Relaxed structures from a DFT study of these cases:
- Sn on In's site with added H near the interface of amorphous HfO2 on amorphous In3GaZn2O8
- Sn on In's site near the interface of amorphous HfO2 on amorphous In3GaZn2O8

They can include metastable forms and reference structures, such as a clean host or a free molecule. Learned potentials proposed many of the starting structures, and made any amorphous part.

A periodic cell (Ga10HHf40In29O160SnZn20, charge +2), relaxed in r2SCAN:
261
Lattice="11 0 0 0 11 0 0 0 26.6804" pbc="T T T"
O 4.325 5.758 0.338
In 1.706 9.256 0.256
O 5.042 0.035 0.521
Ga 0.821 4.097 0.749
O 3.453 8.27 0.731
O 10.493 5.407 0.927
In 9.613 1.847 0.951
Zn 5.014 1.895 1.077
O 0.386 7.799 1.14
O 6.983 5.317 1.419
Zn 6.882 7.398 1.414
O 7.388 9.658 1.471
O 8.831 7.348 1.602
In 9.572 9.404 1.785
In 1.855 0.972 1.936
O 0.549 2.628 1.919
In 4.843 9.511 1.942
O 0.651 10.242 1.879
O 1.915 5.059 2.007
In 3.627 6.522 2.119
Zn 7.175 0.454 2.186
In 8.851 5.266 2.336
O 3.526 2.181 2.41
Zn 5.875 4.124 2.392
Ga 0.699 6.461 2.414
O 9.184 0.422 2.478
O 6.373 2.281 2.518
O 9.096 3.205 2.778
O 5.367 7.618 2.766
O 3.095 10.429 2.901
Zn 2.986 3.814 3.299
O 2.077 7.355 3.311
O 4.575 5.013 3.454
O 5.758 10.725 3.517
In 1.484 9.275 3.639
O 10.477 5.908 3.68
Zn 4.217 0.875 3.784
O 10.218 9.098 3.892
Zn 7.687 2.423 3.967
In 10.947 3.414 3.97
O 0.618 1.3 4.245
O 7.852 5.62 4.254
In 9.894 0.138 4.494
In 5.763 6.547 4.632
In 9.207 7.378 4.661
O 1.825 3.898 4.824
O 7.253 8.077 4.938
O 7.967 0.693 4.973
In 6.6 9.945 5.273
O 3.457 1.362 5.453
O 9.746 3.671 5.646
O 3.809 6.858 5.607
O 7.002 3.089 5.705
O 1.822 9.387 5.697
Ga 8.045 4.642 5.858
In 1.495 1.201 6.155
In 2.591 5.233 6.224
Ga 3.314 8.452 6.344
O 4.689 9.72 6.3
O 6.246 5.489 6.382
O 10.643 0.042 6.514
O 9.905 7.907 6.561
Ga 4.216 0.431 6.84
Zn 5.437 3.602 6.863
Zn 0.304 9.173 6.921
In 7.574 1.419 6.973
O 7.353 10.346 7.2
O 5.505 1.578 7.435
O 8.766 5.307 7.482
O 0.99 5.502 7.483
In 10.526 3.98 7.638
O 3.743 4.156 7.57
O 2.72 0.408 7.936
O 0.816 2.276 7.877
Ga 9.185 7.024 7.954
O 9.036 2.324 8.092
O 2.766 8.054 8.057
Zn 6.382 6.082 8.171
In 10.3 0.602 8.523
O 7.558 7.514 8.783
O 6.299 4.171 8.862
Zn 1.524 6.703 8.924
O 0.458 9.725 8.867
In 6.946 9.595 9.048
Zn 2.214 2.194 9.168
O 10.488 7.059 9.329
In 2.621 9.746 9.272
Zn 5.355 1.19 9.403
In 4.341 4.44 9.6
O 8.963 10.062 9.642
O 7.22 1.245 9.703
O 4.901 10.259 9.669
In 7.986 3.358 9.76
O 10.033 4.226 9.791
O 3.981 2.374 9.931
O 5.171 6.592 9.89
O 2.69 5.597 10.246
Ga 10.307 8.842 10.161
O 10.42 1.129 10.507
O 1.881 8.043 10.635
Ga 9.788 5.872 10.781
O 2.442 0.051 10.997
O 1.667 2.803 11.105
In 6.995 7.049 11.05
In 8.446 0.552 11.225
O 7.986 5.235 11.175
Sn 3.696 7.197 11.203
O 6.764 9.117 11.18
O 9.131 7.633 11.295
H 2.869 10.326 11.535
In 10.6 2.975 11.573
Ga 5.291 10.102 11.673
Zn 0.691 0.323 11.813
O 8.498 2.665 11.763
O 10.868 9.528 11.906
In 3.647 1.91 11.993
O 3.77 9.077 11.98
O 4.079 4.048 12.075
In 2.019 4.666 12.068
O 10.894 5.199 12.14
O 5.523 0.885 12.24
O 5.35 6.753 12.536
In 1.352 8.281 12.778
Zn 8.031 4.177 12.916
O 2.649 6.546 12.983
O 10.868 1.46 13.129
In 9.136 8.75 13.084
O 8.225 10.694 13.071
Ga 4.957 5.088 13.295
O 2.697 0.955 13.582
O 6.377 4.085 13.808
O 10.719 7.452 13.812
O 5.395 9.882 13.779
O 1.249 3.871 13.91
O 7.738 7.561 13.976
Zn 5.91 8.022 14.031
Hf 6.433 0.488 14.308
O 9.224 4.509 14.39
Hf 10.975 5.527 14.362
Zn 3.481 10.3 14.351
O 2.285 8.71 14.627
Zn 9.81 0.678 14.659
Hf 1.225 1.961 14.705
O 4.298 5.311 15.013
O 5.184 1.933 15.113
O 0.525 10.903 15.345
O 8.133 0.427 15.432
Hf 3.164 7.025 15.438
O 10.476 2.393 15.647
Zn 8.28 6.701 15.578
O 4.931 8 15.694
Hf 5.811 3.9 15.806
O 1.488 5.916 15.769
O 2.472 2.351 16.238
O 10 5.927 16.213
O 5.913 10.818 16.24
O 3.15 10.68 16.276
O 7.48 2.795 16.361
Hf 9.276 3.819 16.431
O 6.918 5.474 16.385
Hf 1.381 9.736 16.707
Hf 4.345 1.19 16.887
O 7.675 7.975 17.019
Hf 5.848 8.962 17.238
O 2.517 7.826 17.266
Hf 7.803 0.917 17.358
O 4.636 3.416 17.36
O 10.824 8.28 17.363
O 0.161 4.119 17.569
Hf 0.639 6.385 17.631
O 9.506 10.7 17.672
Hf 2.05 3.322 17.918
O 9.261 2.111 18.224
O 8.645 4.668 18.185
Hf 9.073 8.818 18.341
O 5.96 1.297 18.351
Hf 7.093 6.03 18.357
O 5.339 7.421 18.448
O 4.512 9.94 18.533
O 7.252 10.039 18.548
O 1.308 10.689 18.469
O 3.373 1.877 18.689
O 2.192 5.205 18.69
O 0.91 2.158 19.125
Hf 10.503 0.588 19.241
O 5.993 4.826 19.339
Hf 10.064 3.707 19.433
Hf 3.649 8.183 19.434
Hf 5.248 3.015 19.471
O 10.695 5.901 19.481
O 8.358 7.21 19.486
O 1.533 7.757 19.761
O 10.037 9.499 19.997
Hf 2.513 0.7 20.125
Hf 5.915 10.736 20.062
O 6.839 2.456 20.521
Hf 1.544 5.809 20.632
O 9.829 1.972 20.695
O 8.713 4.53 20.712
O 3.651 6.574 20.651
O 4.527 1.063 20.752
O 2.732 9.742 20.765
O 5.085 9.057 20.923
O 0.639 0.208 21.011
O 0.489 4.023 21.03
O 4.287 3.71 21.149
Hf 9.302 6.369 21.145
Hf 0.715 9.094 21.207
O 7.345 10.684 21.403
O 2.297 1.955 21.734
O 0.111 7 21.872
Hf 7.508 3.506 22.006
Hf 0.31 2.172 22.091
O 8.034 7.625 22.093
Hf 4.401 5.511 22.236
O 6.414 5.217 22.39
O 2.261 5.658 22.53
Hf 3.904 9.159 22.623
Hf 4.154 2.176 22.671
Hf 8.213 9.537 22.674
O 1.966 8.579 22.839
O 10.226 9.415 22.802
O 4.19 0.059 23.13
O 8.86 5.374 23.076
O 6.197 2.382 23.261
O 8.915 2.619 23.277
O 4.799 7.386 23.283
O 4.032 4.071 23.636
O 0.598 0.694 23.724
O 0.443 3.279 23.818
Hf 7.258 6.597 23.805
Hf 1.345 6.875 23.828
O 7.271 8.656 24.268
O 8.612 10.925 24.266
Hf 9.724 4.221 24.548
O 3.214 1.863 24.578
Hf 7.526 1.712 24.679
Hf 10.509 10.266 24.695
O 6.128 0.202 24.928
O 10.927 5.922 24.915
O 3.737 9.215 24.867
O 5.751 5.808 25.003
O 2.794 6.308 25.053
O 0.574 8.512 25.245
Hf 4.119 0.139 25.269
Hf 1.166 1.917 25.267
O 8.045 3.514 25.492
O 8.402 6.267 25.495
Hf 3.847 4.326 25.608
Hf 4.475 7.388 25.595
Hf 7.275 9.893 26.067
O 10.829 0.593 26.201
O 10.594 3.145 26.201
O 9.281 9.158 26.224
O 2.165 3.515 26.308
Zn 6.763 4.699 26.291
O 5.29 3.177 26.375
Hf 10.023 7.123 26.359
O 2.365 0.318 26.503
O 6.022 8.307 26.558
O 7.91 0.972 26.659

A periodic cell (Ga10HHf40In29O160SnZn20, charge +2), relaxed in r2SCAN:
261
Lattice="11 0 0 0 11 0 0 0 26.6804" pbc="T T T"
In 1.721 9.257 0.249
O 4.346 5.759 0.335
O 5.043 0.042 0.528
Ga 0.842 4.089 0.749
O 3.468 8.276 0.737
O 10.517 5.405 0.927
In 9.637 1.844 0.952
Zn 5.024 1.905 1.079
O 0.409 7.799 1.14
O 7.005 5.331 1.418
Zn 6.907 7.414 1.415
O 7.41 9.653 1.465
O 8.858 7.352 1.608
In 9.593 9.408 1.785
In 1.883 0.964 1.949
O 0.577 2.621 1.926
In 4.852 9.522 1.95
O 0.677 10.239 1.885
O 1.944 5.058 1.993
Zn 7.194 0.468 2.14
In 3.65 6.526 2.113
In 8.876 5.264 2.33
O 3.55 2.174 2.426
Zn 5.895 4.139 2.39
Ga 0.725 6.453 2.406
O 9.208 0.422 2.478
O 6.409 2.304 2.488
O 9.13 3.207 2.785
O 5.385 7.628 2.764
O 3.108 10.42 2.949
Zn 3.012 3.816 3.294
O 2.102 7.339 3.321
O 4.598 5.024 3.458
O 5.787 10.756 3.491
In 1.491 9.255 3.649
O 10.506 5.91 3.675
Zn 4.231 0.874 3.819
Zn 7.704 2.42 3.947
O 10.25 9.108 3.9
In 10.973 3.413 3.979
O 7.891 5.62 4.247
O 0.658 1.31 4.285
In 9.931 0.154 4.496
In 5.805 6.555 4.618
In 9.237 7.378 4.648
O 1.841 3.947 4.804
O 7.288 8.093 4.897
O 8.004 0.709 4.965
In 6.659 9.969 5.234
O 3.479 1.392 5.478
O 3.859 6.895 5.628
O 7.039 3.094 5.685
O 9.8 3.691 5.671
O 1.809 9.277 5.734
Ga 8.091 4.642 5.853
In 1.523 1.198 6.217
In 2.581 5.288 6.189
O 4.744 9.77 6.222
Ga 3.392 8.524 6.271
O 6.299 5.497 6.355
O 10.652 0.039 6.53
O 9.899 7.896 6.561
Zn 5.453 3.611 6.796
Ga 4.242 0.446 6.867
Zn 0.272 9.18 6.944
In 7.595 1.429 6.968
O 7.379 10.358 7.181
O 5.527 1.612 7.431
O 3.806 4.268 7.481
O 8.773 5.295 7.499
O 1.016 5.536 7.515
In 10.555 3.965 7.682
O 2.718 0.253 7.872
O 0.841 2.248 7.944
Ga 9.159 7.024 7.949
O 9.049 2.331 8.097
O 3.104 8.081 8.132
Zn 6.428 6.041 8.156
In 10.312 0.592 8.547
H 3.907 7.621 8.458
O 7.534 7.531 8.768
O 6.293 4.181 8.878
O 0.509 9.67 8.87
In 6.961 9.652 9.045
Zn 1.406 6.579 9.08
O 10.427 7.042 9.341
Zn 5.364 1.264 9.417
Zn 2.105 1.912 9.384
In 4.291 4.418 9.524
In 2.659 9.794 9.513
O 8.988 10.061 9.634
O 4.925 10.326 9.614
O 7.234 1.229 9.697
In 7.984 3.358 9.759
O 10.015 4.244 9.815
O 5.085 6.678 9.78
O 3.956 2.412 9.899
Ga 10.324 8.84 10.167
O 2.691 5.552 10.277
O 10.384 1.154 10.52
O 1.791 7.934 10.582
O 2.323 0.401 10.757
Ga 9.743 5.886 10.816
In 6.962 7.085 10.994
In 8.449 0.56 11.242
O 1.609 2.893 11.182
O 7.941 5.267 11.176
Sn 3.672 7.148 11.217
O 6.717 9.139 11.158
O 9.108 7.663 11.303
In 10.566 2.99 11.61
Ga 5.212 10.119 11.62
O 3.676 9.084 11.725
Zn 0.744 0.351 11.825
O 8.461 2.687 11.771
O 10.878 9.56 11.899
In 3.579 1.871 11.955
O 4.043 4.019 12.125
In 2.008 4.674 12.15
O 5.482 0.887 12.232
O 10.862 5.236 12.171
O 5.333 6.73 12.495
In 1.352 8.32 12.758
Zn 8.01 4.203 12.919
O 2.633 6.573 13.001
O 10.819 1.446 13.139
In 9.129 8.762 13.093
O 8.178 10.681 13.07
Ga 4.949 5.067 13.298
O 2.618 0.957 13.573
O 5.282 9.858 13.705
O 6.374 4.096 13.833
O 10.717 7.5 13.822
O 1.182 3.893 13.97
O 7.714 7.586 13.986
Zn 5.885 8.032 14.002
Hf 6.369 0.456 14.281
Zn 3.413 10.338 14.342
O 9.192 4.54 14.404
Hf 10.941 5.57 14.378
O 2.285 8.719 14.61
Zn 9.762 0.666 14.663
Hf 1.167 1.968 14.714
O 4.281 5.318 15.012
O 5.174 1.929 15.114
O 8.071 0.441 15.423
Hf 3.154 7.037 15.436
O 0.482 10.896 15.357
Zn 8.246 6.705 15.578
O 10.415 2.375 15.66
O 4.932 7.989 15.683
Hf 5.791 3.902 15.817
O 1.468 5.947 15.773
O 2.442 2.34 16.234
O 9.976 5.948 16.229
O 5.846 10.775 16.197
O 3.109 10.684 16.28
O 7.459 2.812 16.388
Hf 9.254 3.834 16.433
O 6.899 5.476 16.397
Hf 1.349 9.74 16.715
Hf 4.318 1.181 16.876
O 7.662 7.971 17.03
Hf 5.833 8.953 17.232
O 2.513 7.838 17.272
Hf 7.791 0.932 17.353
O 4.595 3.421 17.36
O 10.81 8.283 17.376
O 0.151 4.121 17.56
Hf 0.629 6.391 17.638
O 9.493 10.703 17.669
Hf 2.044 3.321 17.913
O 9.242 2.108 18.24
O 8.637 4.67 18.195
O 5.941 1.292 18.326
Hf 9.057 8.822 18.343
Hf 7.082 6.03 18.365
O 5.322 7.411 18.445
O 4.499 9.934 18.53
O 7.235 10.046 18.534
O 1.288 10.69 18.478
O 3.357 1.867 18.685
O 2.181 5.206 18.69
O 0.894 2.163 19.125
Hf 10.486 0.589 19.245
O 5.984 4.814 19.338
Hf 10.061 3.705 19.432
Hf 3.633 8.178 19.421
Hf 5.233 3.006 19.462
O 10.687 5.894 19.487
O 8.351 7.21 19.491
O 1.519 7.751 19.757
O 10.022 9.503 20.002
Hf 2.501 0.695 20.123
Hf 5.906 10.73 20.056
O 6.828 2.439 20.511
Hf 1.541 5.804 20.635
O 4.518 1.059 20.745
O 9.82 1.974 20.704
O 8.71 4.524 20.717
O 3.643 6.575 20.651
O 2.723 9.738 20.759
O 5.08 9.054 20.917
O 0.63 0.208 21.014
O 0.487 4.021 21.035
O 4.283 3.704 21.146
Hf 9.302 6.364 21.145
Hf 0.708 9.091 21.205
O 7.339 10.675 21.397
O 2.296 1.95 21.735
O 0.111 6.997 21.875
Hf 7.505 3.488 21.994
Hf 0.308 2.171 22.091
O 8.035 7.623 22.093
Hf 4.405 5.506 22.228
O 6.42 5.207 22.386
O 2.265 5.652 22.532
Hf 3.904 9.154 22.616
Hf 4.154 2.169 22.666
Hf 8.214 9.536 22.67
O 1.965 8.577 22.836
O 10.227 9.412 22.802
O 4.201 0.051 23.127
O 8.87 5.376 23.081
O 6.199 2.373 23.262
O 8.912 2.619 23.281
O 4.799 7.383 23.281
O 4.039 4.067 23.633
O 0.603 0.69 23.725
O 0.445 3.273 23.821
Hf 7.27 6.591 23.803
Hf 1.354 6.871 23.827
O 7.279 8.651 24.267
O 8.615 10.924 24.269
Hf 9.73 4.219 24.549
O 3.219 1.854 24.572
Hf 7.528 1.715 24.685
Hf 10.514 10.262 24.692
O 6.137 0.198 24.936
O 10.939 5.918 24.916
O 3.738 9.213 24.87
O 5.762 5.807 24.998
O 2.804 6.308 25.057
O 0.583 8.509 25.243
Hf 4.129 0.135 25.269
Hf 1.176 1.911 25.266
O 8.056 3.512 25.502
O 8.414 6.269 25.5
Hf 3.86 4.329 25.603
Hf 4.487 7.389 25.59
Hf 7.291 9.885 26.06
O 10.841 0.586 26.201
O 10.608 3.142 26.206
O 9.296 9.154 26.222
O 2.181 3.509 26.302
Zn 6.775 4.705 26.294
O 5.302 3.175 26.365
Hf 10.04 7.122 26.359
O 2.378 0.319 26.51
O 6.034 8.307 26.555
O 7.922 0.969 26.668

A periodic cell (Ga10HHf40In29O160SnZn20, charge +2), relaxed in r2SCAN:
261
Lattice="11 0 0 0 11 0 0 0 26.6804" pbc="T T T"
O 4.35 5.748 0.33
In 1.724 9.254 0.261
O 5.068 0.026 0.514
Ga 0.835 4.093 0.744
O 3.474 8.267 0.725
O 10.507 5.402 0.912
In 9.631 1.841 0.951
Zn 5.053 1.895 1.068
O 0.41 7.791 1.131
O 7.002 5.315 1.424
Zn 6.908 7.4 1.416
O 7.413 9.656 1.472
O 8.856 7.351 1.588
In 9.605 9.402 1.789
O 0.583 2.618 1.915
In 4.863 9.513 1.945
O 0.69 10.223 1.897
In 1.881 0.957 1.951
O 1.943 5.065 1.975
In 3.655 6.518 2.109
Zn 7.205 0.443 2.203
In 8.881 5.269 2.329
O 3.561 2.167 2.4
Zn 5.913 4.132 2.436
Ga 0.73 6.459 2.407
O 9.219 0.417 2.479
O 6.41 2.288 2.495
O 9.136 3.205 2.758
O 5.388 7.619 2.76
O 3.123 10.417 2.918
Zn 3.012 3.807 3.258
O 2.111 7.338 3.314
O 4.593 5.022 3.469
O 5.784 10.73 3.515
O 10.507 5.916 3.668
In 1.53 9.257 3.683
Zn 4.238 0.872 3.797
Zn 7.742 2.414 3.932
O 10.261 9.093 3.892
In 10.976 3.386 3.966
O 7.894 5.63 4.235
O 0.658 1.282 4.27
In 9.931 0.122 4.51
In 5.783 6.581 4.635
In 9.242 7.38 4.655
O 1.838 3.933 4.76
O 8.004 0.7 4.949
O 7.29 8.094 4.909
In 6.635 9.956 5.272
O 3.483 1.346 5.46
O 7.056 3.099 5.644
O 9.795 3.673 5.647
O 3.841 6.906 5.652
O 1.851 9.323 5.749
Ga 8.101 4.651 5.837
In 2.573 5.289 6.132
In 1.527 1.154 6.2
O 6.308 5.501 6.341
O 4.75 9.71 6.326
O 10.657 0.016 6.535
Ga 3.36 8.47 6.47
O 9.937 7.898 6.555
Zn 5.463 3.593 6.689
Ga 4.253 0.419 6.858
In 7.609 1.444 6.946
Zn 0.329 9.165 6.971
O 7.43 10.369 7.176
O 5.54 1.601 7.393
O 3.789 4.165 7.356
O 8.8 5.294 7.478
O 1.031 5.489 7.487
In 10.568 3.951 7.659
O 2.734 0.301 7.887
O 0.831 2.226 7.92
Ga 9.183 7.023 7.933
O 9.061 2.33 8.081
Zn 6.424 6.062 8.137
O 2.851 8.058 8.212
In 10.299 0.583 8.548
O 7.561 7.536 8.748
O 6.33 4.138 8.785
Zn 1.491 6.694 8.924
O 0.487 9.69 8.909
In 6.963 9.639 9.014
Zn 2.141 1.879 9.295
In 4.324 4.401 9.348
O 10.452 7.04 9.319
Zn 5.379 1.308 9.381
In 2.678 9.757 9.452
O 4.964 10.377 9.578
O 7.239 1.279 9.694
In 8 3.369 9.748
O 8.974 10.063 9.656
O 10.043 4.219 9.813
O 5.211 6.531 9.809
O 3.951 2.433 9.911
O 2.776 5.461 10.235
Ga 10.318 8.829 10.171
O 10.347 1.164 10.527
O 2.259 0.358 10.701
O 1.723 7.764 10.703
Ga 9.787 5.879 10.78
In 7.007 7.085 10.985
O 7.98 5.262 11.149
Sn 3.716 7.13 11.056
O 6.727 9.144 11.133
In 8.409 0.566 11.236
O 1.619 2.853 11.211
O 9.135 7.649 11.307
O 3.677 9.072 11.548
In 10.536 2.978 11.622
Ga 5.217 10.121 11.56
Zn 0.682 0.314 11.795
O 8.425 2.701 11.807
In 3.455 1.718 11.886
O 10.893 9.526 11.924
In 1.978 4.667 12.059
O 5.439 0.905 12.207
O 10.875 5.217 12.166
O 4.203 3.874 12.31
O 5.385 6.851 12.473
H 5.058 3.464 12.58
In 1.399 8.225 12.732
Zn 7.928 4.25 12.915
O 2.88 6.381 12.918
O 10.813 1.437 13.14
In 9.179 8.772 13.087
O 8.154 10.685 13.068
Ga 4.749 5.381 13.414
O 2.58 0.905 13.583
O 5.233 9.878 13.651
O 6.233 4.276 13.777
O 10.766 7.451 13.806
O 1.219 3.897 13.95
O 7.754 7.657 14.018
Zn 5.926 8.107 13.98
Hf 6.357 0.443 14.262
O 9.157 4.554 14.386
Hf 10.943 5.535 14.377
Zn 3.397 10.314 14.366
O 2.339 8.644 14.552
Zn 9.742 0.683 14.659
Hf 1.158 1.973 14.701
O 5.186 1.947 15.077
O 4.249 5.372 15.18
O 8.058 0.424 15.428
O 0.458 10.905 15.376
O 10.407 2.406 15.639
Zn 8.245 6.721 15.577
Hf 3.166 7.1 15.597
O 4.971 8.033 15.668
Hf 5.783 3.914 15.787
O 1.46 5.987 15.777
O 2.432 2.342 16.227
O 9.965 5.943 16.223
O 5.809 10.777 16.166
O 3.076 10.681 16.288
O 7.448 2.808 16.355
Hf 9.222 3.846 16.426
O 6.929 5.461 16.385
Hf 1.3 9.784 16.766
Hf 4.309 1.194 16.858
O 7.662 7.969 17.049
Hf 5.841 8.971 17.242
O 4.602 3.408 17.334
O 2.528 7.912 17.343
Hf 7.791 0.94 17.35
O 10.801 8.28 17.389
O 0.134 4.128 17.551
Hf 0.574 6.362 17.635
O 9.504 10.71 17.677
Hf 2.029 3.325 17.907
O 9.226 2.119 18.237
O 8.633 4.68 18.194
O 5.934 1.298 18.307
Hf 7.08 6.041 18.357
O 5.307 7.419 18.429
Hf 9.051 8.831 18.361
O 4.508 9.95 18.534
O 7.238 10.067 18.527
O 1.269 10.719 18.506
O 3.346 1.874 18.676
O 2.159 5.218 18.671
O 0.876 2.182 19.126
Hf 10.463 0.605 19.271
O 5.971 4.822 19.313
Hf 10.052 3.716 19.436
Hf 3.628 8.202 19.437
Hf 5.229 3.014 19.452
O 10.675 5.904 19.489
O 8.343 7.216 19.498
O 1.518 7.772 19.792
O 10.014 9.519 20.014
Hf 2.492 0.721 20.139
Hf 5.901 10.751 20.059
O 6.822 2.442 20.497
Hf 1.537 5.822 20.637
O 3.644 6.575 20.635
O 4.511 1.075 20.741
O 9.802 1.994 20.71
O 8.694 4.536 20.707
O 2.719 9.766 20.768
O 5.077 9.07 20.919
O 0.618 0.229 21.027
O 0.473 4.037 21.037
O 4.282 3.714 21.135
Hf 9.295 6.369 21.16
Hf 0.704 9.108 21.225
O 7.34 10.679 21.391
O 2.285 1.973 21.742
O 0.106 7.003 21.879
Hf 7.504 3.489 21.99
Hf 0.294 2.189 22.107
O 8.031 7.632 22.097
Hf 4.406 5.516 22.222
O 6.42 5.21 22.379
O 2.267 5.667 22.526
Hf 3.905 9.165 22.627
Hf 4.152 2.184 22.668
Hf 8.21 9.545 22.678
O 1.967 8.587 22.84
O 10.223 9.414 22.81
O 4.194 0.066 23.124
O 8.867 5.379 23.073
O 6.198 2.378 23.25
O 8.916 2.627 23.276
O 4.804 7.386 23.271
O 4.037 4.078 23.624
O 0.594 0.701 23.729
O 0.447 3.288 23.826
Hf 7.266 6.596 23.805
Hf 1.355 6.879 23.834
O 7.274 8.658 24.271
O 8.618 10.935 24.264
O 3.22 1.867 24.572
Hf 9.725 4.23 24.556
Hf 7.527 1.719 24.684
Hf 10.511 10.267 24.704
O 6.138 0.203 24.921
O 10.938 5.924 24.912
O 3.758 9.218 24.862
O 5.762 5.807 24.996
O 2.807 6.313 25.053
O 0.587 8.515 25.244
Hf 4.132 0.144 25.268
Hf 1.175 1.914 25.272
O 8.048 3.52 25.495
O 8.416 6.263 25.489
Hf 3.86 4.322 25.599
Hf 4.491 7.389 25.593
Hf 7.282 9.898 26.073
O 10.848 0.583 26.212
O 10.601 3.136 26.201
O 9.291 9.161 26.22
O 5.304 3.156 26.338
O 2.175 3.517 26.295
Zn 6.761 4.697 26.302
Hf 10.036 7.126 26.359
O 2.384 0.317 26.505
O 6.039 8.302 26.561
O 7.923 0.972 26.655
